Crystal record: SrGa2B2N (I4/mmm)

This crystal was derived from SrRh2B2N (I4/mmm; itself a constructed crystal) by replacing Rh by Ga.

Our DFT code relaxed the cell in r2SCAN, with our DFT code's soft PAW datasets, plane waves to 500 eV, Gaussian smearing of 0.1 eV. A copy was also relaxed with the hybrid HSE06 (our DFT code).

Computing times, on virtual CPUs of a shared AMD EPYC server
Method | k-points | One run
r2SCAN (our DFT code) | 11×11×11 | 37 s on 1 CPU
TM (VASP) | 11×11×11 | not given
MS2 (VASP) | 11×11×11 | not given
HSE06 (our DFT code) | 9×9×9 | 32 s on 6 CPUs
One run is the wall time to compute the 6-atom cell from scratch, at fixed geometry with those k-points, plus any analysis of its bands, orbitals and charges, which differs between methods.

The plasma energy is the unscreened one, from the bands' slopes on the Fermi surface, which was sampled on a fine grid of its own, and not on the k-mesh. It is not the plasmon's energy, which is shifted by transitions between bands. Among metals that have been measured, Drude fits to optical data mostly come within 10% of such values for simple and noble metals. They are up to about 40% lower for transition metals and their compounds, and lower still for strongly correlated ones. The mean over directions is a root mean square. The product ρλ of resistivity and mean free path follows from the Fermi surface alone, which was sampled on a fine grid of its own, and not on the k-mesh. It assumes one mean free path λ for all electrons, and gives neither ρ nor λ by itself. The smaller it is, the less resistivity a thin film's or wire's surfaces add. As a guide to real films it is rough: among metals that have been measured, fits to resistivity against thickness match it for some, and are larger for most, at times tenfold. The mean over directions is a harmonic one. HSE06 tends to make a metal's bands too wide and its moments too large, so a GGA is often nearer to measurement.

The crystal is tetragonal (I4/mmm). Its primitive cell in extended XYZ format, in Å:
6
Lattice="0 -3.8209 0 -3.8209 0 0 1.9104 -1.9104 -5.5501" pbc="T T T"
B -1.91 -1.91 -1.415
B 0 -3.821 -4.135
N -1.91 -1.91 0
Sr 0 0 0
Ga -1.91 -3.821 -2.775
Ga 0 -1.91 -2.775

Property | r2SCAN | HSE06
Formation energy (eV/atom) | −0.414 | −0.321
Volume per atom (Å³) | 13.50 | 13.51
Drude plasma energy (mean over directions), in eV | 5.71 | n/a
Resistivity times mean free path, ρλ (mean over directions), in 10⁻¹⁶ Ω m² | 14.6 | n/a

It has no band gap in r2SCAN. It has none in HSE06 either.

At 0 K, PBEsol in our DFT code finds an imaginary vibration in a supercell of 384 atoms, which may only come from too few k-points, though PBEsol in the program VASP finds no imaginary vibration at the zone centre.